Relaxed structures from a DFT study of a regular Si atom (as a self-trapping site) near the interface of monoclinic HfO2(001) on amorphous SiO2

They can include metastable forms and reference structures, such as a clean host or a free molecule. Learned potentials proposed many of the starting structures, and made any amorphous part.

A periodic cell (Hf100O356Si78, charge +2), relaxed in HSE06:
534
Lattice="11.5873 11.5557 0 -11.3424 11.5557 0 0 0 26.6217" pbc="T T T"
O -0.967 1.834 0.106
O 0.535 4.082 0.054
O 2.887 8.647 0.107
O -3.52 8.827 0.102
O 7.944 8.842 0.11
O -8.012 11.323 0.089
O 3.456 11.32 0.117
O -0.841 13.383 0.112
O 0.655 15.631 0.057
O 3.005 20.194 0.091
O 1.195 6.74 0.228
O 1.305 18.289 0.211
O -5.194 15.704 0.308
O 6.278 15.702 0.317
O -1.825 5.298 0.53
O 0.598 9.307 0.532
O 2.912 13.847 0.531
O -8.554 13.852 0.514
O -1.701 16.847 0.532
O 0.716 20.861 0.506
O -3.883 11.808 0.625
O 7.582 11.812 0.627
Hf -5.772 11.399 0.655
Hf 5.694 11.402 0.668
O -6.008 7.004 0.771
O 5.464 7.011 0.763
Hf 3.554 6.781 0.94
Hf 3.668 18.332 0.945
Hf -1.463 9.012 0.974
Hf -1.34 20.57 0.964
Hf 0.788 2.233 1.214
Hf -3.706 4.487 1.249
Hf 0.91 13.784 1.224
Hf -3.589 16.045 1.238
Hf -2.214 12.343 1.405
Hf 9.251 12.346 1.403
Hf -6.624 14.745 1.379
Hf 4.848 14.745 1.395
Hf -9.058 10.098 1.543
Hf 0.132 5.588 1.585
Hf 2.409 10.094 1.572
Hf 0.253 17.14 1.578
Hf -4.642 7.994 1.67
Hf 6.822 8.002 1.673
O 3.607 4.904 1.764
O -10.149 11.869 1.779
O 1.319 11.864 1.8
O -3.036 14.241 1.812
O 8.432 14.241 1.822
O 3.734 16.452 1.769
O -5.617 9.729 1.882
O 5.84 9.732 1.894
O -0.83 7.354 2.02
O -0.712 18.909 2.006
O -1.33 10.691 2.415
O 10.127 10.692 2.402
O -5.873 13.009 2.362
O 5.592 13.005 2.377
O 0.907 3.776 2.542
O -3.716 6.168 2.469
O 1.033 15.331 2.548
O -3.598 17.724 2.46
O 3.28 8.349 2.589
O -8.181 8.357 2.568
O -0.641 1.747 2.738
O -2.847 8.67 2.719
O 8.616 8.67 2.721
O -0.519 13.303 2.743
O -7.613 10.961 2.784
O 3.848 10.957 2.818
O -5.039 15.58 2.822
O 6.427 15.577 2.832
O 1.796 17.826 2.824
O 1.662 6.271 2.851
O -1.137 5.116 3.239
O -7.804 14.405 3.225
O -1.014 16.671 3.23
O 1.258 9.736 3.316
O -3.193 12.113 3.287
O 8.268 12.113 3.29
O 3.67 14.407 3.252
O 1.367 21.29 3.265
O -5.57 7.584 3.496
O 5.893 7.583 3.498
Hf -11.131 11.549 3.643
Hf 2.619 4.613 3.688
Hf -1.972 6.967 3.706
Hf -6.629 9.346 3.736
Hf 0.336 11.554 3.659
Hf -4.197 13.844 3.67
Hf 7.262 13.841 3.682
Hf 2.742 16.174 3.693
Hf -1.848 18.522 3.698
Hf 4.831 9.341 3.755
Hf -7.37 12.605 4.017
Hf 4.089 12.607 4.041
Hf -0.611 3.347 4.147
Hf -2.795 10.298 4.095
Hf 8.663 10.3 4.093
Hf -0.482 14.909 4.149
Hf 1.89 19.487 4.12
Hf -5.151 5.691 4.169
Hf 1.767 7.922 4.154
Hf -5.023 17.244 4.159
O -9.406 12.339 4.41
O 2.056 12.349 4.43
O -2.613 3.038 4.513
O 4.321 5.394 4.478
O -4.807 10.035 4.452
O 6.648 10.037 4.466
O -2.488 14.597 4.505
O 4.442 16.953 4.479
O -0.24 7.564 4.589
O -0.12 19.115 4.566
O 10.539 10.55 5.048
O -5.48 12.869 5.033
O 5.979 12.865 5.048
O 1.297 3.63 5.101
O -3.25 5.926 5.123
O -0.912 10.54 5.07
O 1.428 15.181 5.114
O -3.13 17.487 5.114
O -7.825 8.246 5.157
O 3.643 8.243 5.184
O -0.314 1.461 5.336
O -7.085 10.715 5.346
O -0.195 13.02 5.338
O 2.067 6.06 5.433
O -2.519 8.38 5.371
O 4.366 10.698 5.385
O -4.741 15.331 5.38
O 6.72 15.329 5.389
O 2.183 17.627 5.413
O -2.396 19.938 5.375
O -3.18 11.297 5.926
O 8.277 11.293 5.933
O -7.746 13.598 5.899
O 3.717 13.569 5.943
O 1.485 20.528 5.915
O -0.969 4.374 5.97
O 1.378 8.914 6.018
O -0.847 15.944 5.953
O -5.509 6.583 6.058
O 5.959 6.587 6.053
Hf 1.596 1.726 6.265
Hf -2.99 4.055 6.337
Hf -0.623 8.62 6.35
Hf -5.18 10.956 6.281
Hf 6.281 10.967 6.293
Hf 1.712 13.288 6.288
Hf -2.86 15.615 6.326
Hf -0.488 20.175 6.328
Hf 3.942 6.352 6.356
Hf 4.048 17.913 6.366
Hf -8.357 9.649 6.733
Hf -1.436 11.979 6.703
Hf 10.022 11.974 6.703
Hf -6.016 14.291 6.694
Hf 5.441 14.314 6.719
Hf 0.761 5.049 6.774
Hf -3.768 7.345 6.782
Hf 3.121 9.649 6.78
Hf 0.894 16.621 6.78
Hf -3.643 18.909 6.778
O -9.327 11.44 7.043
O 2.09 11.398 7.048
O 4.356 4.518 7.136
O -4.754 9.117 7.095
O 6.692 9.118 7.111
O -2.372 13.8 7.134
O 9.092 13.792 7.134
O 4.468 16.083 7.134
O -0.033 18.412 7.237
O -0.149 6.841 7.253
O -0.468 21.832 7.646
O 1.654 3.35 7.709
O -0.578 10.282 7.677
O -5.132 12.601 7.655
O 6.329 12.606 7.67
O 1.769 14.913 7.723
O -2.883 5.655 7.777
O 3.987 7.933 7.792
O -7.463 7.957 7.766
O -2.792 17.218 7.764
O 0.105 1.284 7.948
O -6.679 10.515 7.928
O 0.217 12.855 7.948
O 2.446 5.906 8.05
O -2.103 8.2 8.021
O 4.78 10.519 7.958
O -4.331 15.183 7.985
O 7.146 15.186 7.992
O 2.564 17.476 8.039
O -1.995 19.748 8.032
O 8.96 11.647 8.525
O -2.521 11.651 8.505
O -7.053 13.97 8.536
O 2.126 20.845 8.502
O 4.444 14.018 8.573
O -0.205 16.263 8.612
O -0.279 4.707 8.662
O -4.785 7.039 8.688
O 6.644 7.039 8.696
O 2.099 9.323 8.737
Hf 3.325 4.157 8.935
Hf -5.801 8.799 8.928
Hf 5.674 8.813 8.939
Hf -10.377 11.095 8.864
Hf 1.082 11.129 8.884
Hf -3.439 13.434 8.888
Hf 8.036 13.432 8.897
Hf 3.435 15.767 8.967
Hf -1.237 6.502 9.051
Hf -1.113 18.072 9.06
Hf 9.397 9.831 9.341
Hf -2.109 9.856 9.329
Hf -6.637 12.128 9.28
Hf 4.827 12.174 9.279
Hf 0.158 2.857 9.364
Hf -4.365 5.202 9.431
Hf 2.474 7.446 9.414
Hf 0.267 14.459 9.364
Hf -4.243 16.759 9.404
Hf 2.605 19.106 9.447
O 2.811 11.943 9.586
O -4.081 9.569 9.704
O 7.403 9.561 9.71
O -8.629 11.776 9.671
O 5.212 16.462 9.847
O -1.824 2.455 9.871
O -1.721 13.979 9.89
O -6.28 16.472 9.863
O 0.641 18.655 9.926
O 0.495 7.174 9.965
O -0.206 10.102 10.25
O -0.078 21.672 10.205
O 2.051 3.114 10.283
O -4.761 12.403 10.252
O 6.716 12.417 10.267
O 2.127 14.721 10.316
O -2.492 5.376 10.406
O -7.043 7.734 10.389
O -2.402 16.933 10.371
O 0.471 0.967 10.539
O 4.349 7.769 10.456
O -6.325 10.221 10.513
O 5.177 10.238 10.52
O 0.571 12.546 10.539
O -4.033 14.861 10.521
O 7.464 14.856 10.535
O 2.761 5.582 10.642
O 2.944 17.142 10.636
O -1.881 7.946 10.699
O -1.661 19.474 10.739
O -2.502 10.983 11.109
O 8.989 10.965 11.126
O 4.445 13.122 11.108
O -7.029 13.153 11.082
O 2.239 20.367 11.117
O -0.115 15.432 11.243
O -0.167 3.765 11.313
O -4.77 6.103 11.515
O 2.076 8.491 11.537
Hf -9.014 12.693 11.524
Hf 2.436 12.775 11.498
O -4.639 17.678 11.536
Hf -2.233 3.627 11.59
Hf 4.731 5.912 11.614
Hf -4.41 10.48 11.585
Hf 7.105 10.506 11.571
Hf -2.151 15.214 11.577
Hf 4.807 17.469 11.616
Hf -0.152 8.406 11.683
Hf 0.237 19.795 11.715
Hf 10.769 11.525 11.841
Hf -0.755 11.642 11.844
Hf -5.221 13.76 11.781
Hf 6.255 13.778 11.805
Hf -7.595 9.42 11.901
Hf 1.627 4.444 11.96
Hf 4.049 9.499 11.996
Hf 1.647 16.142 12.035
O 2.857 10.961 12.075
Hf -3.141 7.03 12.386
O -3.978 8.763 12.356
O 7.445 8.779 12.353
O -8.427 11.092 12.359
Hf -2.943 18.624 12.4
O 1.649 7.504 12.497
O -6.401 15.401 12.498
O 5.129 15.432 12.477
O 1.58 18.397 12.577
O -0.338 21.382 12.711
O -0.573 9.952 12.76
O 9.769 13.196 12.814
O -1.727 13.254 12.823
O 2.66 14.442 12.841
O 2.53 2.83 12.885
O -4.14 12.248 12.867
O 7.325 12.255 12.894
O -7.463 7.654 12.996
O -3.767 14.652 13.034
O 7.774 14.653 13.038
O -2 4.973 13.058
O 4.162 7.768 13.138
O -5.99 10.487 13.083
O 5.429 10.595 13.092
O -10.627 12.185 13.143
O -2.03 16.529 13.076
O 3.202 5.518 13.181
O -1.04 7.22 13.163
O 0.82 12.237 13.158
O -0.867 18.631 13.177
O 3.387 16.9 13.284
O 0.646 5.293 13.429
O -6.562 13.112 13.632
O 4.909 13.215 13.607
Si -7.341 14.58 13.567
Si 4.098 14.728 13.55
O 0.552 16.316 13.645
Si 2.827 18.401 13.602
Si 2.839 7.004 13.659
Si -3.128 13.297 13.659
Si 8.383 13.278 13.66
Si -0.828 5.729 13.879
Si -0.784 17.141 13.941
O 1.556 9.88 14.287
Si -6.289 11.555 14.259
Si 5.157 11.698 14.267
O 1.726 21.352 14.265
O -3.419 6.897 14.355
O -3.273 18.532 14.365
Si -10.617 11.263 14.466
Si 0.784 11.337 14.496
O 3.866 11.147 15.013
O -7.468 15.124 15.031
O 2.267 7.454 15.081
O -7.509 10.977 15.096
O 10.808 11.025 15.063
O -0.711 11.066 15.105
O 4.011 15.086 15.077
O 2.416 18.94 15.069
O -3.172 13.272 15.275
O 8.313 13.257 15.28
O -5.177 11.78 15.39
O 6.244 11.839 15.421
O -0.904 5.405 15.461
O -2.492 9.08 15.522
O -0.965 16.937 15.535
Si 1.724 20.334 15.541
Si 1.592 8.868 15.561
O 8.958 9.139 15.566
O -9.784 11.952 15.691
O 1.6 12.018 15.739
Si -3.229 7.638 15.763
Si -3.116 19.247 15.787
O 0.175 20.193 15.946
O 0.062 8.694 16
Si -1.147 9.795 16.029
Si -0.985 21.338 16.018
Si -4.469 12.944 16.246
Si -8.55 11.092 16.311
Si 2.888 11.198 16.293
Si 7.014 12.978 16.265
O -4.663 7.839 16.444
O 6.766 7.876 16.423
O -5.394 14.277 16.414
O 6.128 14.333 16.446
Si -6.772 15.14 16.485
Si 4.735 15.181 16.507
O -9.032 9.578 16.688
O 2.478 9.659 16.668
O 4.752 5.154 16.785
O 4.907 16.759 16.765
O -2.387 6.83 16.909
Si -1.134 5.826 17.02
O -2.31 18.465 16.98
Si -1.095 17.408 17.078
O 0.2 6.566 17.545
O -1.323 10.311 17.526
O 10.253 10.332 17.512
O 3.563 11.948 17.532
O -7.859 14.503 17.477
O 3.672 14.582 17.55
O -7.919 11.859 17.566
O 0.276 18.117 17.554
O -6.872 7.745 17.657
O 4.577 7.712 17.656
O -4.146 12.355 17.709
O 7.324 12.356 17.717
Si -5.354 8.325 17.804
Si 6.08 8.335 17.794
Si 4.215 6.154 17.948
O -5.091 9.906 17.878
O 6.305 9.924 17.865
Si 4.324 17.744 17.922
O -1.383 4.65 18.146
O 2.744 17.589 18.094
O 2.642 5.998 18.162
O -1.334 16.248 18.222
Si -8.279 13.229 18.364
Si 3.219 13.29 18.387
O 1.492 1.663 18.685
Si -4.428 11.105 18.736
Si 7.026 11.091 18.723
O 1.647 13.284 18.706
Si 1.214 6.38 18.784
Si 1.325 17.933 18.761
Si -1.414 10.608 19.098
Si 10.06 10.585 19.082
O -4.8 7.696 19.202
O 6.656 7.724 19.192
O 5.016 5.667 19.256
O 5.079 17.243 19.255
O 8.461 10.682 19.363
O -3 10.751 19.429
O -0.575 11.94 19.416
O 10.842 11.935 19.466
Si -0.743 4.375 19.649
O 1.319 7.739 19.624
O 1.445 19.279 19.622
O 0.649 5.198 19.721
O -7.373 13.3 19.679
O 4.119 13.295 19.705
Si -0.624 15.943 19.684
O 0.788 16.737 19.702
Si 0.52 13.036 19.848
Si 0.381 1.459 19.851
O -0.722 9.408 19.939
O -5.542 11.393 19.862
O 5.948 11.386 19.881
O -0.599 20.94 19.928
O -0.427 2.838 19.97
O -0.319 14.396 19.982
Si -5.332 6.434 20.06
Si 6.163 6.456 20.064
O -4.11 5.431 20.312
O -3.933 17.044 20.329
Si 0.724 8.932 20.507
O -9.652 10.13 20.456
O 1.818 10.135 20.463
Si 0.848 20.476 20.498
Si 4.947 12.343 20.702
Si -6.535 12.358 20.681
O -1.693 4.858 20.866
O -1.531 16.424 20.935
O -10.165 12.559 21.205
O 1.307 12.564 21.204
Si -3.143 5 21.529
O -6 6.822 21.491
O 5.471 6.841 21.485
O -5.511 13.287 21.498
O 5.967 13.261 21.534
Si -9.273 11.242 21.587
Si 2.196 11.246 21.593
O -7.673 11.565 21.552
O 3.799 11.553 21.562
Si -2.998 16.576 21.559
O 5.357 15.746 21.995
O -6.108 15.766 21.979
O 0.676 20.032 22.05
O 0.558 8.481 22.057
O 7.881 15.139 22.142
O -3.589 15.155 22.136
Si -5.09 14.567 22.362
Si 6.381 14.552 22.382
Si 5.04 5.711 22.562
Si 5.163 17.25 22.57
O -3.164 6.176 22.668
O -3.03 17.74 22.708
O -9.749 10.607 23.023
O 1.713 10.614 23.028
O 3.548 5.829 23.104
O 3.671 17.372 23.111
Si 0.756 9.332 23.416
Si 0.874 20.883 23.407
O -5.453 5.832 23.855
O -5.282 14.033 23.89
O 6.191 14.032 23.915
O -5.338 17.396 23.853
Si -4.056 6.598 23.971
O -0.681 9.798 23.965
Si -3.942 18.157 23.995
O -0.559 21.36 23.958
O -4.327 8.162 24.237
O 7.129 8.164 24.257
O -1.195 12.243 24.34
O 10.263 12.25 24.333
O -0.226 2.982 24.419
O 1.717 4.668 24.362
O -0.096 14.526 24.422
O 1.831 16.228 24.366
O -3.175 10.408 24.5
O 8.287 10.411 24.497
Si 3.225 5.17 24.554
O 1.348 8.414 24.609
O -7.81 12.986 24.584
O 3.661 12.974 24.603
Si 3.342 16.719 24.561
O 1.465 19.957 24.593
O -0.74 5.5 24.764
Si -1.649 10.756 24.807
Si 9.814 10.761 24.799
O -0.635 17.039 24.765
Si -6.531 13.984 24.89
Si 4.935 13.98 24.906
O -7.197 15.442 24.934
O 4.259 15.432 24.942
Si 0.341 4.352 25.064
Si 0.457 15.903 25.067
Si -0.368 1.61 25.207
Si -0.239 13.158 25.215
O -3.303 6.024 25.291
Si -4.179 9.4 25.282
Si 7.284 9.411 25.29
O -3.201 17.575 25.32
O 3.452 6.213 25.709
O -5.51 10.183 25.708
O 5.952 10.193 25.715
O -10.209 12.639 25.684
O 1.261 12.63 25.7
O 3.573 17.761 25.715
Si -1.771 6.206 25.776
Si -1.658 17.756 25.779
O -1.307 7.709 26.025
Si 2.898 12.645 25.996
Si -8.571 12.651 25.976
O -1.2 19.262 26.014
Si 1.389 8.22 26.204
Si 1.508 19.767 26.188
O -1.489 10.756 26.428
O 9.975 10.761 26.42
O -6.129 13.376 26.361
O 5.335 13.378 26.38
